Relaxed structures: bilayer Bi

The layers stand free in vacuum.

One layer alone (Bi2), relaxed in r2SCAN+rVV10:
2
Lattice="4.3719 0 0 -2.1859 3.7862 0 0 0 21.6" pbc="T T F"
Bi 0 2.524 12.123
Bi 2.186 1.262 13.805
